Relaxed structures from a DFT study of S substituting for Si at the coincidence interface of tetragonal WSi2(110) with Ta-terminated WC-type TaN(0001)

They can include metastable forms and reference structures, such as a clean host or a free molecule. Learned potentials proposed many of the starting structures, and made any amorphous part.

A periodic cell (N27SSi47Ta36W24), relaxed in r2SCAN with the first 30 atoms held:
135
Lattice="9.0291 0 0 4.4596 7.8509 0 -0.1231 0.2119 24.719" pbc="T T T"
Si 3.441 1.453 0.026
Si 12.507 6.702 0.018
N 5.983 5.327 20.612
N 1.55 2.692 20.703
N 4.555 2.67 20.68
N 7.56 2.696 20.681
N 3.017 5.288 20.718
N 9.033 5.284 20.68
N 4.517 7.924 20.723
N 7.547 7.917 20.694
N 10.522 7.92 20.73
Ta 7.423 4.5 22.035
Ta 6.108 1.781 22.132
Ta 4.52 4.399 22.071
Ta 9.045 6.99 22.148
Ta 6.052 7.072 22.096
Ta 3.102 1.817 22.225
Ta 9.1 1.89 22.154
Ta 10.508 4.349 22.18
Ta 12.052 7.009 22.234
Si 5.632 5.585 24.294
Si 10.167 2.918 24.442
Si 5.564 3.06 24.399
Si 10.132 5.704 24.447
Si 7.736 6.951 24.427
W 5.571 0.404 24.542
Si 7.836 1.638 24.463
W 3.317 4.338 24.533
W 1.064 0.369 24.561
W 7.966 4.25 24.55
Si 6.867 3.453 2.023
Si 4.594 4.757 2.044
Si 9.104 4.752 2.05
Si 2.33 0.817 2.121
Si 6.859 0.836 2.059
W 9.122 2.13 2.093
W 4.612 2.154 2.083
Si 2.335 3.455 2.053
W 6.843 6.058 2.076
W 11.337 6.065 2.096
Si 4.587 7.379 2.122
Si 9.078 7.374 2.062
Si 3.498 1.502 4.349
Si 8.01 1.504 4.337
Si 5.733 2.799 4.349
Si 10.234 2.795 4.34
W 3.466 4.108 4.336
Si 5.732 5.419 4.327
Si 7.954 6.715 4.326
W 1.242 0.176 4.367
W 5.751 0.186 4.353
W 7.982 4.114 4.35
Si 10.234 5.418 4.356
Si 12.464 6.718 4.353
Si 4.567 4.749 6.543
Si 2.353 0.838 6.632
Si 6.883 0.845 6.605
W 4.614 2.153 6.622
W 9.135 2.155 6.625
Si 2.354 3.461 6.614
Si 6.879 3.453 6.619
Si 9.101 4.758 6.618
W 6.826 6.071 6.63
W 11.367 6.073 6.628
Si 4.578 7.405 6.624
Si 9.11 7.394 6.604
Si 8.032 6.766 8.832
W 1.249 0.185 8.883
W 5.783 0.196 8.877
Si 3.484 1.522 8.903
Si 8.036 1.521 8.947
Si 5.757 2.737 8.903
Si 10.273 2.826 8.914
W 3.498 4.125 8.878
W 7.965 4.142 8.863
Si 10.258 5.405 8.905
S 5.772 5.47 8.864
Si 12.448 6.787 8.914
Si 9.078 7.387 10.948
Si 4.609 4.803 11.04
W 6.826 6.056 11.03
W 4.615 2.111 11.136
W 9.161 2.296 11.12
W 11.384 6.053 11.137
Si 2.45 3.454 11.244
Si 6.809 3.454 11.232
Si 2.356 0.741 11.267
Si 6.938 0.797 11.328
Si 9.066 4.869 11.251
Si 4.571 7.454 11.422
Ta 2.979 1.843 13.539
Ta 4.449 4.427 13.507
Ta 7.604 4.419 13.523
Ta 10.443 4.423 13.508
Ta 9.044 7.067 13.461
Ta 9.041 1.661 13.637
Ta 6.021 1.868 13.572
Ta 6.054 7.028 13.574
Ta 11.99 7.039 13.623
N 1.492 2.673 15.004
N 4.522 2.658 14.975
N 7.551 2.675 15.004
N 2.984 5.295 14.986
N 6.015 5.29 14.969
N 9.04 5.305 14.984
N 7.512 7.93 14.988
N 10.503 7.922 15.011
N 4.495 7.855 15.065
Ta 3.03 1.807 16.412
Ta 6.047 1.806 16.417
Ta 9.052 1.798 16.44
Ta 4.518 4.419 16.392
Ta 7.528 4.423 16.39
Ta 10.539 4.417 16.404
Ta 6.011 7.03 16.419
Ta 9.018 7.045 16.398
Ta 12.024 7.033 16.444
N 4.532 2.676 17.84
N 7.546 2.679 17.844
N 3.008 5.295 17.848
N 6.019 5.293 17.822
N 9.035 5.301 17.83
N 7.518 7.917 17.843
N 1.532 2.678 17.858
N 4.495 7.91 17.866
N 10.517 7.91 17.855
Ta 4.52 4.428 19.249
Ta 7.531 4.428 19.243
Ta 3.049 1.807 19.291
Ta 6.057 1.809 19.277
Ta 9.062 1.808 19.295
Ta 10.545 4.428 19.286
Ta 9.027 7.039 19.276
Ta 12.033 7.044 19.309
Ta 6.011 7.05 19.263

A slab (N27SSi47Ta36W24), relaxed in r2SCAN with the first 30 atoms held:
135
Lattice="9.0291 0 0 4.4596 7.8509 0 0 0 35.37" pbc="T T F"
N 3.087 0.066 13.647
N 4.555 2.67 13.633
N 7.56 2.696 13.634
N 5.983 5.327 13.565
N 9.033 5.284 13.633
N 0.057 0.073 13.676
N 6.062 0.069 13.683
N 1.55 2.692 13.656
N 3.017 5.288 13.671
Ta 4.52 4.399 15.024
Ta 7.423 4.5 14.988
Ta 6.052 7.072 15.049
Ta 6.108 1.781 15.085
Ta 9.1 1.89 15.107
Ta 10.508 4.349 15.133
Ta 9.045 6.99 15.101
Ta 3.102 1.817 15.178
Ta 12.052 7.009 15.187
Si 5.632 5.585 17.247
Si 7.836 1.638 17.416
Si 10.167 2.918 17.395
Si 5.564 3.06 17.352
Si 10.132 5.704 17.4
Si 7.736 6.951 17.38
W 1.064 0.369 17.514
W 5.571 0.404 17.495
W 7.966 4.25 17.503
W 3.317 4.338 17.486
Si 3.318 1.665 17.698
Si 12.384 6.914 17.69
S 3.079 0.08 4.789
Ta 6.088 1.831 6.514
Ta 9.036 1.832 6.518
Ta 3.046 1.872 6.482
Ta 4.528 4.437 6.515
Ta 7.544 4.393 6.51
Ta 10.561 4.436 6.521
Ta 5.973 7.023 6.479
Ta 9.081 7.02 6.482
Ta 12.042 7.042 6.522
N 3.06 0.07 7.926
N 0.04 0.069 7.977
N 6.077 0.067 7.978
N 1.532 2.693 7.979
N 4.548 2.691 7.974
N 7.555 2.684 7.973
N 3.02 5.305 7.983
N 6.027 5.298 7.968
N 9.048 5.297 7.974
Ta 6.019 7.049 9.345
Ta 3.046 1.812 9.354
Ta 6.051 1.809 9.361
Ta 9.069 1.81 9.365
Ta 4.529 4.431 9.36
Ta 7.542 4.435 9.351
Ta 10.553 4.431 9.371
Ta 9.029 7.048 9.352
Ta 12.037 7.046 9.376
N 0.044 0.069 10.807
N 3.061 0.074 10.792
N 6.07 0.065 10.808
N 1.54 2.68 10.812
N 4.54 2.677 10.798
N 7.556 2.681 10.796
N 3.016 5.309 10.811
N 6.029 5.308 10.781
N 9.043 5.305 10.797
Ta 3.053 1.81 12.242
Ta 6.062 1.811 12.228
Ta 9.066 1.81 12.241
Ta 4.524 4.433 12.206
Ta 7.534 4.431 12.198
Ta 10.55 4.431 12.243
Ta 9.032 7.042 12.229
Ta 6.014 7.054 12.21
Ta 12.038 7.048 12.257
Si 6.734 1.046 19.737
W 4.487 2.364 19.747
Si 2.21 3.664 19.738
Si 6.739 3.662 19.703
Si 4.47 4.967 19.726
Si 8.978 4.962 19.728
W 6.714 6.267 19.735
Si 8.948 7.581 19.742
Si 2.206 1.027 19.8
W 8.996 2.337 19.752
W 11.209 6.273 19.761
Si 4.457 7.585 19.801
W 1.108 0.384 22.028
W 5.617 0.39 22.009
Si 3.366 1.705 22.028
Si 7.872 1.704 22.013
Si 5.604 3.005 22.032
Si 10.109 3.005 22.016
W 3.341 4.317 22.008
W 7.851 4.315 22.008
Si 5.598 5.622 22.019
Si 10.1 5.624 22.038
Si 7.825 6.921 22.012
Si 12.335 6.926 22.035
Si 2.236 1.045 24.305
Si 6.738 1.04 24.303
W 4.477 2.361 24.274
W 8.999 2.356 24.262
Si 2.221 3.666 24.292
Si 6.733 3.664 24.293
Si 4.46 4.969 24.298
Si 8.975 4.971 24.3
W 6.716 6.282 24.284
W 11.227 6.271 24.277
Si 4.445 7.587 24.3
Si 8.962 7.59 24.291
W 1.105 0.398 26.52
W 5.649 0.407 26.483
W 3.342 4.319 26.532
W 7.856 4.311 26.519
Si 3.38 1.671 26.614
Si 7.866 1.698 26.559
Si 5.597 3.003 26.589
Si 10.125 3.012 26.558
Si 5.604 5.636 26.594
Si 10.086 5.66 26.614
Si 7.849 6.943 26.619
Si 12.339 6.93 26.591
W 8.979 2.346 28.666
W 4.463 2.356 28.735
W 6.726 6.289 28.728
W 11.217 6.265 28.735
Si 6.696 1.017 28.838
Si 2.197 3.653 28.838
Si 6.774 3.656 28.841
Si 4.441 4.959 28.83
Si 4.46 7.632 28.842
Si 2.165 1.062 28.873
Si 8.957 4.905 28.873

A slab (N27SSi47Ta36W24), relaxed in r2SCAN with the first 30 atoms held:
135
Lattice="9.0291 0 0 4.4596 7.8509 0 0 0 35.37" pbc="T T F"
N 3.087 0.066 13.647
N 4.555 2.67 13.633
N 7.56 2.696 13.634
N 5.983 5.327 13.565
N 9.033 5.284 13.633
N 0.057 0.073 13.676
N 6.062 0.069 13.683
N 1.55 2.692 13.656
N 3.017 5.288 13.671
Ta 4.52 4.399 15.024
Ta 7.423 4.5 14.988
Ta 6.052 7.072 15.049
Ta 6.108 1.781 15.085
Ta 9.1 1.89 15.107
Ta 10.508 4.349 15.133
Ta 9.045 6.99 15.101
Ta 3.102 1.817 15.178
Ta 12.052 7.009 15.187
Si 5.632 5.585 17.247
Si 7.836 1.638 17.416
Si 10.167 2.918 17.395
Si 5.564 3.06 17.352
Si 10.132 5.704 17.4
Si 7.736 6.951 17.38
W 1.064 0.369 17.514
W 5.571 0.404 17.495
W 7.966 4.25 17.503
W 3.317 4.338 17.486
Si 3.318 1.665 17.698
Si 12.384 6.914 17.69
Ta 3.048 1.815 6.507
Ta 6.058 1.813 6.505
Ta 9.068 1.814 6.508
Ta 4.533 4.432 6.502
Ta 7.545 4.431 6.5
Ta 10.555 4.431 6.508
Ta 9.032 7.049 6.506
Ta 12.04 7.049 6.509
Ta 6.021 7.05 6.503
N 0.047 0.07 7.974
N 3.06 0.07 7.971
N 6.07 0.068 7.974
N 1.536 2.686 7.975
N 4.545 2.684 7.97
N 7.556 2.684 7.97
N 3.02 5.305 7.973
N 6.031 5.304 7.964
N 9.044 5.304 7.97
Ta 7.542 4.43 9.348
Ta 3.046 1.812 9.363
Ta 6.055 1.812 9.359
Ta 9.066 1.813 9.363
Ta 4.53 4.43 9.351
Ta 10.552 4.43 9.363
Ta 6.018 7.049 9.354
Ta 9.03 7.048 9.361
Ta 12.037 7.048 9.368
N 0.042 0.069 10.807
N 3.061 0.074 10.802
N 6.072 0.065 10.808
N 1.539 2.682 10.812
N 4.541 2.679 10.798
N 7.556 2.681 10.795
N 3.016 5.309 10.805
N 6.028 5.305 10.781
N 9.045 5.303 10.796
Ta 3.053 1.81 12.245
Ta 6.063 1.812 12.227
Ta 9.066 1.81 12.241
Ta 4.524 4.433 12.204
Ta 7.535 4.431 12.198
Ta 10.55 4.431 12.242
Ta 9.032 7.042 12.232
Ta 6.013 7.054 12.212
Ta 12.038 7.048 12.255
Si 6.732 1.042 19.736
W 4.485 2.361 19.747
Si 2.208 3.66 19.738
Si 6.737 3.659 19.703
Si 4.467 4.964 19.727
Si 8.975 4.958 19.729
W 6.711 6.264 19.735
Si 8.945 7.577 19.742
Si 2.203 1.023 19.799
W 8.994 2.334 19.751
W 11.207 6.27 19.76
Si 4.455 7.582 19.801
W 1.103 0.378 22.027
W 5.612 0.384 22.008
Si 3.362 1.699 22.028
Si 7.868 1.698 22.013
Si 5.6 2.999 22.032
Si 10.104 2.999 22.017
W 3.336 4.311 22.009
W 7.847 4.309 22.007
Si 5.594 5.616 22.021
Si 10.095 5.618 22.039
Si 7.82 6.914 22.012
Si 12.33 6.919 22.035
Si 2.23 1.035 24.303
Si 6.73 1.031 24.303
W 8.992 2.348 24.266
W 4.471 2.355 24.274
Si 2.215 3.659 24.293
Si 6.731 3.657 24.291
Si 4.454 4.961 24.299
Si 8.966 4.961 24.307
W 6.712 6.27 24.284
W 11.219 6.261 24.279
Si 4.439 7.577 24.298
Si 8.955 7.582 24.288
W 1.101 0.377 26.511
W 5.639 0.398 26.478
W 3.331 4.316 26.533
W 7.854 4.303 26.541
Si 3.373 1.664 26.606
Si 7.86 1.678 26.556
Si 5.597 2.998 26.581
Si 10.121 2.982 26.559
Si 5.601 5.622 26.595
Si 10.088 5.652 26.616
Si 7.838 6.944 26.624
Si 12.331 6.925 26.593
W 8.967 2.254 28.676
W 4.456 2.399 28.72
Si 6.644 1.034 28.822
Si 2.228 3.625 28.849
Si 9.013 4.679 28.81
Si 4.451 4.961 28.825
W 11.192 6.249 28.767
W 6.747 6.306 28.754
Si 4.467 7.546 28.8
Si 2.195 1.068 28.852
Si 6.748 3.609 28.881
S 8.976 6.402 30.026

A slab (N27SSi47Ta36W24), relaxed in r2SCAN with the first 30 atoms held:
135
Lattice="9.0291 0 0 4.4596 7.8509 0 0 0 35.37" pbc="T T F"
N 3.087 0.066 13.647
N 4.555 2.67 13.633
N 7.56 2.696 13.634
N 5.983 5.327 13.565
N 9.033 5.284 13.633
N 0.057 0.073 13.676
N 6.062 0.069 13.683
N 1.55 2.692 13.656
N 3.017 5.288 13.671
Ta 4.52 4.399 15.024
Ta 7.423 4.5 14.988
Ta 6.052 7.072 15.049
Ta 6.108 1.781 15.085
Ta 9.1 1.89 15.107
Ta 10.508 4.349 15.133
Ta 9.045 6.99 15.101
Ta 3.102 1.817 15.178
Ta 12.052 7.009 15.187
Si 5.632 5.585 17.247
Si 7.836 1.638 17.416
Si 10.167 2.918 17.395
Si 5.564 3.06 17.352
Si 10.132 5.704 17.4
Si 7.736 6.951 17.38
W 1.064 0.369 17.514
W 5.571 0.404 17.495
W 7.966 4.25 17.503
W 3.317 4.338 17.486
Si 3.318 1.665 17.698
Si 12.384 6.914 17.69
Ta 3.048 1.815 6.507
Ta 6.058 1.813 6.505
Ta 9.068 1.814 6.508
Ta 4.533 4.432 6.502
Ta 7.545 4.431 6.5
Ta 10.555 4.432 6.508
Ta 9.032 7.049 6.506
Ta 12.04 7.049 6.509
Ta 6.021 7.05 6.503
N 0.047 0.07 7.974
N 3.06 0.07 7.971
N 6.07 0.068 7.974
N 1.536 2.686 7.975
N 4.545 2.684 7.97
N 7.556 2.684 7.97
N 3.02 5.305 7.973
N 6.031 5.304 7.964
N 9.044 5.304 7.97
Ta 7.542 4.43 9.348
Ta 3.046 1.812 9.363
Ta 6.055 1.812 9.359
Ta 9.066 1.813 9.363
Ta 4.53 4.43 9.351
Ta 10.552 4.43 9.363
Ta 6.018 7.049 9.354
Ta 9.03 7.048 9.361
Ta 12.037 7.048 9.367
N 0.042 0.069 10.807
N 3.061 0.074 10.802
N 6.072 0.065 10.808
N 1.539 2.682 10.812
N 4.541 2.679 10.798
N 7.556 2.681 10.795
N 3.016 5.309 10.805
N 6.028 5.305 10.781
N 9.045 5.303 10.796
Ta 3.053 1.81 12.245
Ta 6.062 1.811 12.227
Ta 9.066 1.811 12.241
Ta 4.524 4.433 12.204
Ta 7.534 4.431 12.198
Ta 10.55 4.431 12.242
Ta 9.032 7.042 12.232
Ta 6.013 7.054 12.212
Ta 12.038 7.048 12.255
Si 6.73 1.042 19.737
W 4.484 2.361 19.747
Si 2.207 3.661 19.736
Si 6.736 3.659 19.703
Si 4.467 4.964 19.727
Si 8.974 4.959 19.729
W 6.71 6.264 19.735
Si 8.944 7.577 19.742
Si 2.203 1.023 19.8
W 8.993 2.334 19.751
W 11.206 6.27 19.76
Si 4.454 7.582 19.802
W 1.102 0.379 22.029
W 5.611 0.384 22.008
Si 3.361 1.699 22.03
Si 7.866 1.698 22.011
Si 5.597 2.999 22.034
Si 10.105 3.001 22.011
W 3.336 4.312 22.007
W 7.846 4.308 22.009
Si 5.593 5.617 22.02
Si 10.094 5.619 22.039
Si 7.819 6.915 22.013
Si 12.328 6.92 22.037
Si 2.229 1.038 24.309
Si 6.727 1.031 24.296
W 8.993 2.349 24.258
W 4.469 2.351 24.277
Si 2.212 3.658 24.289
Si 6.722 3.659 24.295
Si 4.451 4.96 24.296
Si 8.968 4.963 24.304
W 6.708 6.274 24.286
W 11.218 6.264 24.28
Si 4.438 7.575 24.303
Si 8.951 7.58 24.293
W 1.093 0.386 26.52
W 5.653 0.405 26.488
Si 7.886 1.704 26.503
W 3.326 4.305 26.52
W 7.843 4.3 26.519
Si 3.371 1.657 26.635
Si 5.579 2.998 26.6
Si 10.125 3.008 26.554
Si 5.577 5.615 26.587
Si 10.072 5.653 26.634
Si 7.837 6.932 26.639
Si 12.33 6.91 26.602
Si 6.818 1.083 28.707
W 9.001 2.354 28.659
W 6.661 6.247 28.723
W 4.476 2.273 28.78
Si 2.216 3.66 28.814
Si 6.764 3.669 28.842
Si 4.396 4.928 28.835
W 11.155 6.31 28.78
Si 4.47 7.611 28.842
Si 2.167 0.998 28.902
Si 8.906 4.932 28.901
S 5.567 0.355 30.27
